Relaxed structures from a DFT study of the reaction O-AlMe2* + NH2 → O-AlMe(CH2)* + NH3 (hydrogen abstraction by a radical; following O-H* + AlMe3 → O-AlMe2* + CH4; the grafted Al is bonded to one O and one OH of the surface) on α-cristobalite SiO2(101) with 4.9 single silanols per nm²

They can include metastable forms, forms that only their symmetry keeps from distorting, and reference structures, such as a clean host or a free molecule. Many lattices were held, and may come from another functional. Learned potentials proposed many of the starting structures, and made any amorphous part.

A slab (1 Al, 2 C, 21 H, 64 O and 32 Si atoms), relaxed in r2SCAN+rVV10 with the first 40 atoms held:
120
Lattice="12.8567 0 0 -2.0524 12.6918 0 0 0 25" pbc="T T F"
H 7.08 2.814 6
H 3.353 5.987 6
H -0.375 9.16 6
H 8.755 12.333 6
H 1.73 0.184 6.474
H 10.859 3.357 6.474
H 7.132 6.53 6.474
H 3.405 9.703 6.474
O 5.86 1.102 7.332
O 2.133 4.275 7.332
O 11.262 7.448 7.332
O 7.535 10.621 7.332
Si 6.589 2.542 7.355
Si 2.862 5.715 7.355
Si -0.866 8.888 7.355
Si 8.264 12.061 7.355
Si 2.254 0.295 7.843
O 9.267 0.518 7.774
Si 11.383 3.467 7.843
O 5.539 3.691 7.774
Si 7.656 6.64 7.843
O 1.812 6.864 7.774
Si 3.929 9.813 7.843
O 10.941 10.037 7.774
O 0 2.816 7.898
O 9.129 5.989 7.898
O 5.402 9.162 7.898
O 1.675 12.335 7.898
Si 5.232 0.017 8.345
O 2.383 1.84 8.29
Si 1.505 3.19 8.345
O 11.512 5.013 8.29
Si 10.634 6.363 8.345
O 7.785 8.186 8.29
Si 6.907 9.536 8.345
O 4.058 11.358 8.29
O 7.806 2.577 8.414
O 4.078 5.75 8.414
O 0.351 8.923 8.414
O 9.481 12.096 8.414
Si 9.105 1.718 8.856
O 10.407 2.674 8.868
Si 5.379 4.894 8.856
O 6.682 5.848 8.865
Si 1.65 8.065 8.853
O 2.954 9.02 8.865
Si 10.783 11.237 8.857
O -0.776 12.198 8.864
O 5.224 0.667 9.824
O 1.51 3.84 9.818
O 10.643 7.001 9.826
O 6.951 10.188 9.816
O 1.454 7.478 10.343
O 8.908 1.143 10.359
O 5.189 4.346 10.366
O 10.609 10.655 10.355
O 0.025 2.196 11.236
O 5.456 8.515 11.183
Si 6.252 9.924 11.234
O 1.679 11.726 11.241
Si 4.524 0.439 11.261
Si 0.815 3.612 11.251
O 9.181 5.346 11.253
Si 9.962 6.769 11.265
O 5.215 11.131 11.536
O 3.552 1.676 11.615
O -0.2 4.828 11.569
O 8.941 7.981 11.586
Si 9.37 1.352 11.9
Si 5.639 4.566 11.909
Si 1.909 7.726 11.88
Si 11.067 10.881 11.898
O 3.385 7.12 12.141
O 10.84 0.761 12.17
O 7.105 3.955 12.18
O 2.033 9.292 12.221
O -0.329 10.282 12.2
O -1.695 12.457 12.242
O 9.452 2.914 12.287
O 5.759 6.133 12.297
O 5.723 0.449 12.367
Si 12.394 1.144 12.381
O 1.972 3.649 12.377
Si 8.659 4.316 12.401
O 11.116 6.805 12.4
Si 4.928 7.514 12.356
O 7.383 9.96 12.388
Si 1.227 10.687 12.43
Si -0.414 5.939 12.734
Si 8.718 9.104 12.737
Si 4.979 12.261 12.657
O 8.314 0.526 12.833
Si 3.295 2.802 12.758
O 4.575 3.789 12.848
O 0.858 6.934 12.824
O 9.981 10.107 12.824
O -0.21 1.824 13.84
O 5.169 8.292 13.778
O 1.599 11.346 13.826
O 8.914 5 13.857
O -0.762 5.203 14.146
H 4.917 10.496 14.095
O 4.58 11.412 14.052
H 0.701 1.778 14.168
O 2.895 2.133 14.18
H 9.828 4.966 14.178
H 6.055 8.19 14.16
O 8.359 8.385 14.154
H -0.348 4.351 14.324
H 8.76 7.528 14.339
H 3.521 1.556 14.638
Al 2.844 11.476 15.053
H 5.386 1.374 15.185
H 3.105 8.957 15.534
C 5.059 0.57 15.858
C 3.051 9.87 16.137
H 4.171 0.922 16.399
H 5.844 0.513 16.623
H 2.196 9.746 16.812
H 3.944 9.889 16.772

A slab (1 Al, 2 C, 21 H, 64 O and 32 Si atoms), relaxed in r2SCAN+rVV10 with the first 40 atoms held:
120
Lattice="12.8567 0 0 -2.0524 12.6918 0 0 0 25" pbc="T T F"
H 7.08 2.814 6
H 3.353 5.987 6
H -0.375 9.16 6
H 8.755 12.333 6
H 1.73 0.184 6.474
H 10.859 3.357 6.474
H 7.132 6.53 6.474
H 3.405 9.703 6.474
O 5.86 1.102 7.332
O 2.133 4.275 7.332
O 11.262 7.448 7.332
O 7.535 10.621 7.332
Si 6.589 2.542 7.355
Si 2.862 5.715 7.355
Si -0.866 8.888 7.355
Si 8.264 12.061 7.355
Si 2.254 0.295 7.843
O 9.267 0.518 7.774
Si 11.383 3.467 7.843
O 5.539 3.691 7.774
Si 7.656 6.64 7.843
O 1.812 6.864 7.774
Si 3.929 9.813 7.843
O 10.941 10.037 7.774
O 0 2.816 7.898
O 9.129 5.989 7.898
O 5.402 9.162 7.898
O 1.675 12.335 7.898
Si 5.232 0.017 8.345
O 2.383 1.84 8.29
Si 1.505 3.19 8.345
O 11.512 5.013 8.29
Si 10.634 6.363 8.345
O 7.785 8.186 8.29
Si 6.907 9.536 8.345
O 4.058 11.358 8.29
O 7.806 2.577 8.414
O 4.078 5.75 8.414
O 0.351 8.923 8.414
O 9.481 12.096 8.414
Si 9.105 1.718 8.856
O 10.408 2.674 8.868
Si 5.379 4.895 8.855
O 6.683 5.848 8.866
Si 1.65 8.065 8.853
O 2.954 9.02 8.865
Si 10.783 11.237 8.857
O -0.776 12.198 8.863
O 5.224 0.666 9.825
O 1.51 3.837 9.82
O 10.643 7.001 9.826
O 6.953 10.188 9.815
O 1.454 7.476 10.343
O 8.908 1.144 10.36
O 5.189 4.348 10.366
O 10.609 10.654 10.354
O 0.023 2.196 11.241
O 5.454 8.515 11.179
Si 6.25 9.923 11.232
O 1.675 11.728 11.241
Si 4.524 0.439 11.261
Si 0.815 3.611 11.253
O 9.185 5.343 11.254
Si 9.963 6.767 11.266
O 5.213 11.131 11.531
O 3.554 1.678 11.616
O -0.197 4.83 11.571
O 8.939 7.977 11.588
Si 9.367 1.35 11.902
Si 5.639 4.569 11.909
Si 1.909 7.727 11.879
Si 11.065 10.88 11.897
O 3.385 7.121 12.142
O 10.839 0.759 12.172
O 7.106 3.958 12.179
O 2.033 9.294 12.215
O -0.331 10.281 12.2
O -1.696 12.455 12.241
O 9.45 2.911 12.292
O 5.76 6.136 12.297
O 5.721 0.445 12.369
Si 12.393 1.142 12.384
O 1.971 3.646 12.382
Si 8.659 4.315 12.402
O 11.117 6.806 12.4
Si 4.927 7.516 12.354
O 7.38 9.957 12.387
Si 1.225 10.688 12.429
Si -0.413 5.941 12.735
Si 8.715 9.102 12.737
Si 4.976 12.256 12.656
O 8.312 0.521 12.834
Si 3.298 2.803 12.76
O 4.575 3.794 12.847
O 0.858 6.937 12.826
O 9.978 10.105 12.822
O -0.212 1.82 13.844
O 5.17 8.298 13.774
O 1.599 11.343 13.826
O 8.913 5.002 13.858
O 4.579 11.399 14.048
O -0.763 5.206 14.147
H 4.914 10.481 14.082
H 0.699 1.773 14.172
O 2.906 2.135 14.184
H 9.827 4.968 14.179
H 6.055 8.195 14.156
O 8.355 8.385 14.155
H -0.343 4.357 14.33
H 8.758 7.529 14.342
H 3.533 1.553 14.636
Al 2.846 11.458 15.053
H 5.408 1.346 15.213
H 3.066 8.93 15.516
C 5.067 0.541 15.878
C 3.045 9.841 16.124
H 4.175 0.897 16.41
H 5.843 0.47 16.652
H 3.952 9.838 16.739
H 2.203 9.732 16.818

A slab (1 Al, 2 C, 21 H, 64 O and 32 Si atoms), relaxed in r2SCAN+rVV10 with the first 40 atoms held:
120
Lattice="12.8567 0 0 -2.0524 12.6918 0 0 0 25" pbc="T T F"
H 7.08 2.814 6
H 3.353 5.987 6
H -0.375 9.16 6
H 8.755 12.333 6
H 1.73 0.184 6.474
H 10.859 3.357 6.474
H 7.132 6.53 6.474
H 3.405 9.703 6.474
O 5.86 1.102 7.332
O 2.133 4.275 7.332
O 11.262 7.448 7.332
O 7.535 10.621 7.332
Si 6.589 2.542 7.355
Si 2.862 5.715 7.355
Si -0.866 8.888 7.355
Si 8.264 12.061 7.355
Si 2.254 0.294 7.843
O 9.266 0.518 7.774
Si 11.383 3.467 7.843
O 5.539 3.691 7.774
Si 7.656 6.64 7.843
O 1.812 6.864 7.774
Si 3.929 9.813 7.843
O 10.942 10.037 7.774
O 0 2.816 7.898
O 9.129 5.989 7.898
O 5.402 9.162 7.898
O 1.675 12.335 7.898
Si 5.232 0.017 8.345
O 2.383 1.84 8.29
Si 1.505 3.19 8.345
O 11.512 5.013 8.29
Si 10.634 6.363 8.345
O 7.785 8.186 8.29
Si 6.907 9.536 8.345
O 4.058 11.358 8.29
O 7.806 2.577 8.414
O 4.078 5.75 8.414
O 0.351 8.923 8.414
O 9.48 12.096 8.414
Si 9.106 1.718 8.856
O 10.407 2.674 8.868
Si 5.379 4.894 8.856
O 6.682 5.849 8.866
Si 1.651 8.065 8.853
O 2.955 9.02 8.865
Si 10.782 11.237 8.856
O -0.777 12.198 8.864
O 5.226 0.67 9.823
O 1.509 3.839 9.819
O 10.639 7.001 9.827
O 6.95 10.192 9.814
O 1.458 7.481 10.346
O 8.911 1.139 10.358
O 5.192 4.346 10.367
O 10.608 10.652 10.352
O 0.012 2.215 11.248
O 5.455 8.521 11.182
Si 6.249 9.931 11.231
O 1.674 11.737 11.237
Si 4.523 0.448 11.258
Si 0.813 3.624 11.253
O 9.178 5.357 11.267
Si 9.961 6.779 11.269
O 5.21 11.137 11.532
O 3.554 1.687 11.61
O -0.189 4.852 11.568
O 8.944 7.995 11.59
Si 9.369 1.352 11.9
Si 5.641 4.571 11.909
Si 1.913 7.739 11.881
Si 11.068 10.89 11.892
O 10.839 0.762 12.179
O 7.106 3.96 12.188
O 3.387 7.132 12.151
O 2.038 9.306 12.213
O -0.33 10.287 12.197
O -1.69 12.467 12.22
O 9.451 2.915 12.278
O 5.759 6.139 12.291
O 5.719 0.453 12.368
Si 12.393 1.149 12.385
O 1.972 3.657 12.38
Si 8.66 4.318 12.408
O 11.117 6.82 12.401
Si 4.932 7.521 12.357
O 7.38 9.972 12.385
Si 1.225 10.697 12.425
Si -0.41 5.959 12.735
Si 8.717 9.122 12.737
Si 4.975 12.264 12.655
O 8.31 0.527 12.833
Si 3.296 2.81 12.757
O 4.574 3.799 12.849
O 0.859 6.955 12.83
O 9.98 10.124 12.823
O 5.183 8.297 13.778
O 1.594 11.355 13.822
O -0.205 1.808 13.85
O 8.919 4.983 13.871
O 4.574 11.411 14.049
O -0.763 5.224 14.146
H 6.074 8.202 14.149
H 4.911 10.495 14.09
H 0.711 1.771 14.167
O 2.898 2.138 14.178
H 9.836 4.959 14.183
O 8.348 8.413 14.157
H -0.311 4.399 14.355
H 8.794 7.59 14.385
H 3.521 1.553 14.63
Al 2.839 11.475 15.05
H 5.387 1.369 15.205
H 3.077 8.95 15.519
C 5.046 0.563 15.869
C 3.037 9.861 16.127
H 4.145 0.912 16.39
H 5.813 0.502 16.651
H 2.186 9.743 16.808
H 3.936 9.868 16.755

A slab (1 Al, 2 C, 23 H, 1 N, 64 O and 32 Si atoms, net moment 1 μB), relaxed in r2SCAN+rVV10 with the first 40 atoms held:
123
Lattice="12.8567 0 0 -2.0524 12.6918 0 0 0 25" pbc="T T F"
H 7.08 2.814 6
H 3.353 5.987 6
H -0.375 9.16 6
H 8.755 12.333 6
H 1.73 0.184 6.474
H 10.859 3.357 6.474
H 7.132 6.53 6.474
H 3.405 9.703 6.474
O 5.86 1.102 7.332
O 2.133 4.275 7.332
O 11.262 7.448 7.332
O 7.535 10.621 7.332
Si 6.589 2.542 7.355
Si 2.862 5.715 7.355
Si -0.866 8.888 7.355
Si 8.264 12.061 7.355
Si 2.254 0.294 7.843
O 9.266 0.518 7.774
Si 11.383 3.467 7.843
O 5.539 3.691 7.774
Si 7.656 6.64 7.843
O 1.812 6.864 7.774
Si 3.929 9.813 7.843
O 10.942 10.037 7.774
O 0 2.816 7.898
O 9.129 5.989 7.898
O 5.402 9.162 7.898
O 1.675 12.335 7.898
Si 5.232 0.017 8.345
O 2.383 1.84 8.29
Si 1.505 3.19 8.345
O 11.512 5.013 8.29
Si 10.634 6.363 8.345
O 7.785 8.186 8.29
Si 6.907 9.536 8.345
O 4.058 11.358 8.29
O 7.806 2.577 8.414
O 4.078 5.75 8.414
O 0.351 8.923 8.414
O 9.48 12.096 8.414
Si 1.645 8.063 8.846
Si 9.107 1.718 8.858
O 10.408 2.675 8.868
Si 5.378 4.896 8.857
O 6.683 5.847 8.866
O 2.955 9.013 8.868
Si 10.785 11.238 8.856
O -0.776 12.201 8.862
O 5.216 0.655 9.834
O 1.525 3.852 9.808
O 10.641 7.002 9.826
O 6.982 10.165 9.826
O 1.395 7.451 10.318
O 8.918 1.149 10.365
O 5.183 4.367 10.374
O 10.633 10.661 10.356
O 0.056 2.181 11.207
Si 0.842 3.599 11.24
O 5.491 8.497 11.202
Si 4.546 0.419 11.288
O 9.206 5.337 11.263
Si 9.982 6.764 11.276
Si 6.305 9.896 11.255
O 1.72 11.694 11.272
O 5.27 11.112 11.537
O -0.192 4.797 11.565
O 8.962 7.968 11.619
O 3.565 1.64 11.67
Si 1.895 7.667 11.838
Si 9.392 1.35 11.905
Si 5.638 4.575 11.916
Si -1.757 10.891 11.896
O 3.372 7.024 12.009
O 10.871 0.772 12.164
O 7.108 3.961 12.161
O 2.051 9.226 12.189
O -0.302 10.272 12.2
O -1.652 12.466 12.241
O 9.453 2.91 12.309
O 5.748 6.136 12.349
Si 4.88 7.497 12.318
O 5.762 0.418 12.377
Si 12.429 1.148 12.367
O 2.002 3.633 12.355
Si 8.659 4.314 12.402
O 11.148 6.785 12.396
O 7.413 9.906 12.428
Si 1.265 10.63 12.432
Si -0.401 5.899 12.737
Si 5.021 12.236 12.657
O 8.35 0.509 12.842
Si 3.315 2.789 12.796
O 0.882 6.884 12.831
Si 8.783 9.093 12.784
O 10.002 10.148 12.819
O 4.592 3.792 12.863
O 5.003 8.361 13.706
O -0.173 1.853 13.816
O 8.862 5 13.867
O 1.669 11.215 13.851
H 5.029 10.447 14.032
O 4.651 11.351 14.044
O -0.741 5.148 14.142
H 0.735 1.797 14.156
O 2.986 2.14 14.23
H -0.415 4.245 14.247
H 9.777 5.054 14.183
O 8.67 8.404 14.241
H 8.454 7.466 14.273
H 4.483 8.1 14.475
H 3.482 2.502 15.02
Al 2.935 11.254 15.049
H 5.301 1.048 15.356
H 2.779 8.692 15.372
H 5.461 3.451 15.96
C 3.171 9.529 15.967
C 5.07 0.238 16.061
N 4.524 3.123 16.209
H 4.206 9.308 16.26
H 4.1 0.46 16.517
H 5.834 0.23 16.845
H 2.594 9.514 16.9
H 4.562 2.914 17.209

A slab (1 Al, 2 C, 23 H, 1 N, 64 O and 32 Si atoms, net moment 1 μB), relaxed in r2SCAN+rVV10 with the first 40 atoms held:
123
Lattice="12.8567 0 0 -2.0524 12.6918 0 0 0 25" pbc="T T F"
H 7.08 2.814 6
H 3.353 5.987 6
H -0.375 9.16 6
H 8.755 12.333 6
H 1.73 0.184 6.474
H 10.859 3.357 6.474
H 7.132 6.53 6.474
H 3.405 9.703 6.474
O 5.86 1.102 7.332
O 2.133 4.275 7.332
O 11.262 7.448 7.332
O 7.535 10.621 7.332
Si 6.589 2.542 7.355
Si 2.862 5.715 7.355
Si -0.866 8.888 7.355
Si 8.264 12.061 7.355
Si 2.254 0.294 7.843
O 9.266 0.518 7.774
Si 11.383 3.467 7.843
O 5.539 3.691 7.774
Si 7.656 6.64 7.843
O 1.812 6.864 7.774
Si 3.929 9.813 7.843
O 10.942 10.037 7.774
O 0 2.816 7.898
O 9.129 5.989 7.898
O 5.402 9.162 7.898
O 1.675 12.335 7.898
Si 5.232 0.017 8.345
O 2.383 1.84 8.29
Si 1.505 3.19 8.345
O 11.512 5.013 8.29
Si 10.634 6.363 8.345
O 7.785 8.186 8.29
Si 6.907 9.536 8.345
O 4.058 11.358 8.29
O 7.806 2.577 8.414
O 4.078 5.75 8.414
O 0.351 8.923 8.414
O 9.48 12.096 8.414
Si 1.645 8.063 8.846
Si 9.106 1.718 8.858
O 10.407 2.674 8.868
Si 5.378 4.896 8.851
O 6.683 5.848 8.866
O 2.954 9.014 8.868
Si 10.785 11.238 8.855
O -0.776 12.2 8.863
O 5.218 0.656 9.834
O 1.529 3.842 9.815
O 10.643 6.998 9.828
O 6.977 10.175 9.824
O 1.402 7.451 10.319
O 8.913 1.148 10.366
O 5.185 4.355 10.362
O 10.629 10.659 10.354
O 0.049 2.177 11.212
Si 0.847 3.588 11.248
O 5.503 8.49 11.182
Si 4.548 0.418 11.288
O 9.22 5.326 11.269
Si 9.991 6.756 11.28
Si 6.308 9.894 11.255
O 1.721 11.694 11.265
O -0.178 4.794 11.572
O 8.968 7.957 11.625
O 5.266 11.098 11.562
O 3.57 1.639 11.675
Si 1.907 7.669 11.838
Si 9.39 1.34 11.906
Si 5.648 4.571 11.897
Si -1.755 10.885 11.891
O 3.385 7.027 12.01
O 7.113 3.947 12.149
O 10.868 0.756 12.157
O 2.06 9.229 12.187
O -0.299 10.265 12.186
O -1.649 12.46 12.24
O 9.458 2.899 12.316
O 5.769 6.131 12.321
Si 4.899 7.491 12.304
O 5.761 0.413 12.38
Si 12.424 1.137 12.366
O 1.998 3.608 12.374
Si 8.663 4.302 12.401
O 11.16 6.781 12.397
O 7.42 9.898 12.423
Si 1.265 10.63 12.424
Si -0.387 5.899 12.741
Si 5.015 12.231 12.674
O 8.349 0.501 12.847
Si 3.328 2.784 12.808
O 0.895 6.887 12.832
Si 8.789 9.087 12.784
O 10.009 10.141 12.819
O 4.595 3.805 12.85
O 5.049 8.338 13.695
O -0.189 1.836 13.822
O 1.657 11.223 13.844
O 8.846 4.987 13.87
H 5.052 10.474 14.077
O 4.638 11.361 14.072
H 0.707 1.761 14.182
H 9.756 5.055 14.194
O -0.72 5.155 14.151
O 8.681 8.405 14.246
O 3.054 2.165 14.263
H -0.398 4.25 14.255
H 8.412 7.481 14.283
H 4.463 8.131 14.435
H 3.669 2.509 14.99
H 2.775 8.565 15.137
Al 2.903 11.163 15.058
H 5.397 3.816 15.402
C 3.123 9.355 15.818
N 4.847 3.189 15.98
H 4.134 9.114 16.173
H 5.449 2.421 16.261
C 2.898 12.635 16.314
H 4.066 0.545 16.526
H 2.482 9.27 16.704
H 4.581 3.694 16.819
H 5.766 0.169 17.006

A slab (1 Al, 2 C, 20 H, 64 O and 32 Si atoms, net moment 1 μB), relaxed in r2SCAN+rVV10 with the first 40 atoms held:
119
Lattice="12.8567 0 0 -2.0524 12.6918 0 0 0 25" pbc="T T F"
H 7.08 2.814 6
H 3.353 5.987 6
H -0.375 9.16 6
H 8.755 12.333 6
H 1.73 0.184 6.474
H 10.859 3.357 6.474
H 7.132 6.53 6.474
H 3.405 9.703 6.474
O 5.86 1.102 7.332
O 2.133 4.275 7.332
O 11.262 7.448 7.332
O 7.535 10.621 7.332
Si 6.589 2.542 7.355
Si 2.862 5.715 7.355
Si -0.866 8.888 7.355
Si 8.264 12.061 7.355
Si 2.254 0.295 7.843
O 9.267 0.518 7.774
Si 11.383 3.467 7.843
O 5.539 3.691 7.774
Si 7.656 6.64 7.843
O 1.812 6.864 7.774
Si 3.929 9.813 7.843
O 10.941 10.037 7.774
O 0 2.816 7.898
O 9.129 5.989 7.898
O 5.402 9.162 7.898
O 1.675 12.335 7.898
Si 5.232 0.017 8.345
O 2.383 1.84 8.29
Si 1.505 3.19 8.345
O 11.512 5.013 8.29
Si 10.634 6.363 8.345
O 7.785 8.186 8.29
Si 6.907 9.536 8.345
O 4.058 11.358 8.29
O 7.806 2.577 8.414
O 4.078 5.75 8.414
O 0.351 8.923 8.414
O 9.481 12.096 8.414
Si 9.106 1.719 8.856
O 10.407 2.675 8.867
Si 5.378 4.894 8.856
O 6.682 5.848 8.865
Si 1.65 8.065 8.852
O 2.954 9.02 8.865
Si 10.783 11.237 8.857
O -0.776 12.198 8.864
O 5.224 0.668 9.823
O 1.512 3.838 9.819
O 10.646 7.003 9.825
O 6.946 10.188 9.817
O 1.453 7.472 10.341
O 8.914 1.144 10.361
O 5.189 4.345 10.365
O 10.608 10.653 10.354
O 0.031 2.196 11.242
O 9.183 5.348 11.248
O 5.455 8.516 11.19
Si 6.252 9.924 11.239
O 1.683 11.729 11.245
Si 4.524 0.445 11.259
Si 0.822 3.612 11.254
Si 9.965 6.769 11.264
O 5.218 11.132 11.548
O 3.551 1.68 11.612
O -0.193 4.829 11.57
O 8.943 7.98 11.586
Si 9.378 1.357 11.901
Si 5.641 4.565 11.908
Si 1.912 7.723 11.876
Si 11.069 10.878 11.896
O 3.387 7.114 12.137
O 10.847 0.765 12.177
O 7.109 3.955 12.175
O 2.04 9.29 12.207
O -0.326 10.278 12.191
O -1.691 12.453 12.239
O 9.459 2.919 12.287
O 5.763 6.132 12.295
O 5.726 0.459 12.363
Si 12.403 1.143 12.387
O 1.978 3.651 12.382
Si 8.661 4.319 12.397
O 11.118 6.804 12.399
Si 4.928 7.51 12.358
O 7.387 9.96 12.389
Si 1.23 10.681 12.424
Si -0.41 5.94 12.735
Si 8.721 9.102 12.738
Si 4.981 12.273 12.656
O 8.318 0.534 12.834
Si 3.299 2.799 12.766
O 4.579 3.789 12.848
O 0.86 6.937 12.826
O 9.985 10.104 12.824
O -0.194 1.817 13.846
O 5.161 8.282 13.785
O 1.599 11.323 13.828
O 8.913 5.006 13.853
O -0.761 5.206 14.146
H 4.91 10.531 14.125
O 4.57 11.444 14.061
H 0.721 1.774 14.167
O 2.907 2.124 14.184
H 9.826 4.969 14.176
H 6.049 8.187 14.163
O 8.362 8.382 14.154
H -0.335 4.361 14.333
H 8.757 7.52 14.333
H 3.552 1.537 14.636
Al 2.835 11.551 15.041
H 5.714 1.447 15.331
C 4.996 0.703 15.688
H 3.2 9.1 15.679
C 3.061 10.032 16.24
H 4.504 1.071 16.592
H 2.183 9.881 16.877
H 3.922 10.139 16.909

A slab (1 Al, 2 C, 20 H, 64 O and 32 Si atoms, net moment 1 μB), relaxed in r2SCAN+rVV10 with the first 40 atoms held:
119
Lattice="12.8567 0 0 -2.0524 12.6918 0 0 0 25" pbc="T T F"
H 7.08 2.814 6
H 3.353 5.987 6
H -0.375 9.16 6
H 8.755 12.333 6
H 1.73 0.184 6.474
H 10.859 3.357 6.474
H 7.132 6.53 6.474
H 3.405 9.703 6.474
O 5.86 1.102 7.332
O 2.133 4.275 7.332
O 11.262 7.448 7.332
O 7.535 10.621 7.332
Si 6.589 2.542 7.355
Si 2.862 5.715 7.355
Si -0.866 8.888 7.355
Si 8.264 12.061 7.355
Si 2.254 0.295 7.843
O 9.267 0.518 7.774
Si 11.383 3.467 7.843
O 5.539 3.691 7.774
Si 7.656 6.64 7.843
O 1.812 6.864 7.774
Si 3.929 9.813 7.843
O 10.941 10.037 7.774
O 0 2.816 7.898
O 9.129 5.989 7.898
O 5.402 9.162 7.898
O 1.675 12.335 7.898
Si 5.232 0.017 8.345
O 2.383 1.84 8.29
Si 1.505 3.19 8.345
O 11.512 5.013 8.29
Si 10.634 6.363 8.345
O 7.785 8.186 8.29
Si 6.907 9.536 8.345
O 4.058 11.358 8.29
O 7.806 2.577 8.414
O 4.078 5.75 8.414
O 0.351 8.923 8.414
O 9.481 12.096 8.414
Si 1.645 8.064 8.848
Si 9.106 1.719 8.857
O 10.408 2.674 8.867
Si 5.378 4.896 8.858
O 6.683 5.847 8.866
O 2.956 9.013 8.868
Si 10.784 11.238 8.854
O -0.775 12.199 8.863
O 5.237 0.668 9.822
O 1.531 3.837 9.819
O 10.646 7.003 9.825
O 6.963 10.151 9.834
O 1.396 7.467 10.325
O 8.914 1.151 10.364
O 5.18 4.368 10.375
O 10.616 10.66 10.351
O 0.053 2.173 11.213
O 9.204 5.332 11.245
O 5.489 8.49 11.248
O 1.746 11.672 11.218
Si 4.554 0.406 11.26
Si 0.844 3.587 11.251
Si 9.981 6.757 11.27
Si 6.307 9.887 11.275
O 3.558 1.615 11.634
O -0.177 4.793 11.577
O 8.961 7.961 11.613
O 5.273 11.103 11.569
Si 1.893 7.675 11.849
Si 9.392 1.356 11.902
Si 5.635 4.555 11.92
Si -1.761 10.883 11.886
O 3.365 7.021 12.015
O 7.112 3.954 12.149
O 10.865 0.762 12.157
O 2.055 9.232 12.216
O -0.297 10.269 12.155
O -1.656 12.456 12.241
O 9.463 2.915 12.305
O 5.757 0.425 12.361
Si 12.421 1.136 12.369
O 1.996 3.602 12.384
Si 8.661 4.316 12.393
O 5.725 6.109 12.38
O 11.145 6.775 12.392
Si 4.871 7.48 12.352
O 7.429 9.905 12.434
Si 1.262 10.641 12.399
Si -0.401 5.899 12.743
Si 5.019 12.253 12.66
O 8.345 0.526 12.842
Si 3.314 2.749 12.774
O 4.595 3.737 12.849
O 0.874 6.893 12.835
Si 8.792 9.078 12.786
O 10.017 10.128 12.82
O 4.982 8.331 13.749
O -0.19 1.836 13.822
O 8.864 5.017 13.849
O 1.628 11.297 13.798
O -0.744 5.156 14.15
H 4.979 10.518 14.12
O 4.611 11.422 14.068
H 0.715 1.773 14.166
O 2.932 2.092 14.204
H 9.773 5.051 14.183
O 8.677 8.382 14.237
H -0.408 4.259 14.274
H 8.486 7.438 14.269
H 3.565 1.487 14.643
H 4.592 7.97 14.551
Al 2.87 11.459 15.012
H 2.757 8.954 15.535
H 5.754 1.302 15.582
C 4.982 0.556 15.791
C 3.066 9.843 16.101
H 4.083 9.676 16.476
H 4.376 0.88 16.641
H 2.421 9.874 16.986

A slab (1 Al, 2 C, 20 H, 64 O and 32 Si atoms, net moment 1 μB), relaxed in r2SCAN+rVV10 with the first 40 atoms held:
119
Lattice="12.8567 0 0 -2.0524 12.6918 0 0 0 25" pbc="T T F"
H 7.08 2.814 6
H 3.353 5.987 6
H -0.375 9.16 6
H 8.755 12.333 6
H 1.73 0.184 6.474
H 10.859 3.357 6.474
H 7.132 6.53 6.474
H 3.405 9.703 6.474
O 5.86 1.102 7.332
O 2.133 4.275 7.332
O 11.262 7.448 7.332
O 7.535 10.621 7.332
Si 6.589 2.542 7.355
Si 2.862 5.715 7.355
Si -0.866 8.888 7.355
Si 8.264 12.061 7.355
Si 2.254 0.295 7.843
O 9.267 0.518 7.774
Si 11.383 3.467 7.843
O 5.539 3.691 7.774
Si 7.656 6.64 7.843
O 1.812 6.864 7.774
Si 3.929 9.813 7.843
O 10.941 10.037 7.774
O 0 2.816 7.898
O 9.129 5.989 7.898
O 5.402 9.162 7.898
O 1.675 12.335 7.898
Si 5.232 0.017 8.345
O 2.383 1.84 8.29
Si 1.505 3.19 8.345
O 11.512 5.013 8.29
Si 10.634 6.363 8.345
O 7.785 8.186 8.29
Si 6.907 9.536 8.345
O 4.058 11.358 8.29
O 7.806 2.577 8.414
O 4.078 5.75 8.414
O 0.351 8.923 8.414
O 9.481 12.096 8.414
Si 1.644 8.063 8.847
Si 9.106 1.719 8.856
O 10.408 2.673 8.867
Si 5.378 4.896 8.859
O 6.684 5.846 8.865
O 2.955 9.013 8.868
Si 10.784 11.238 8.854
O -0.775 12.199 8.863
O 5.239 0.661 9.828
O 1.53 3.837 9.819
O 10.642 7.001 9.826
O 6.972 10.157 9.83
O 1.39 7.461 10.321
O 8.909 1.149 10.362
O 5.178 4.376 10.379
O 10.619 10.661 10.352
O 0.053 2.168 11.209
Si 0.841 3.583 11.249
O 5.509 8.465 11.215
O 1.735 11.671 11.222
Si 4.558 0.396 11.266
O 9.212 5.323 11.252
Si 9.982 6.753 11.274
Si 6.307 9.875 11.263
O 3.568 1.611 11.643
O -0.181 4.787 11.58
O 8.959 7.954 11.623
O 5.264 11.085 11.553
Si 1.89 7.669 11.842
Si 9.385 1.346 11.901
Si 5.633 4.566 11.925
Si 11.093 10.882 11.89
O 3.364 7.023 12.005
O 10.862 0.757 12.148
O 7.109 3.96 12.151
O 2.05 9.226 12.208
O -0.302 10.268 12.166
O -1.658 12.455 12.248
O 9.451 2.903 12.312
Si 4.869 7.49 12.341
O 5.755 0.398 12.374
Si 12.415 1.134 12.365
O 1.994 3.598 12.381
Si 8.66 4.31 12.399
O 5.721 6.118 12.39
O 11.149 6.775 12.392
O 7.421 9.897 12.429
Si 1.26 10.634 12.4
Si -0.401 5.895 12.744
Si 5.022 12.224 12.659
O 8.345 0.501 12.835
Si 3.316 2.753 12.77
O 0.878 6.886 12.833
Si 8.786 9.077 12.789
O 10.01 10.128 12.819
O 4.593 3.742 12.851
O 4.97 8.371 13.717
O -0.205 1.841 13.816
O 1.644 11.278 13.803
O 8.862 5.009 13.855
H 5.01 10.455 14.061
O 4.642 11.364 14.059
H 0.697 1.778 14.167
O 2.927 2.1 14.204
H 9.77 5.052 14.189
O -0.74 5.154 14.153
O 8.674 8.396 14.248
H -0.416 4.253 14.272
H 8.429 7.465 14.293
H 4.315 8.256 14.423
H 3.535 1.493 14.643
Al 2.903 11.307 15.011
H 5.381 1.152 15.395
H 2.334 8.793 15.843
C 3.1 9.573 15.888
C 5.027 0.304 15.997
H 4.071 0.589 16.454
H 3.88 9.303 16.605
H 5.736 0.23 16.83
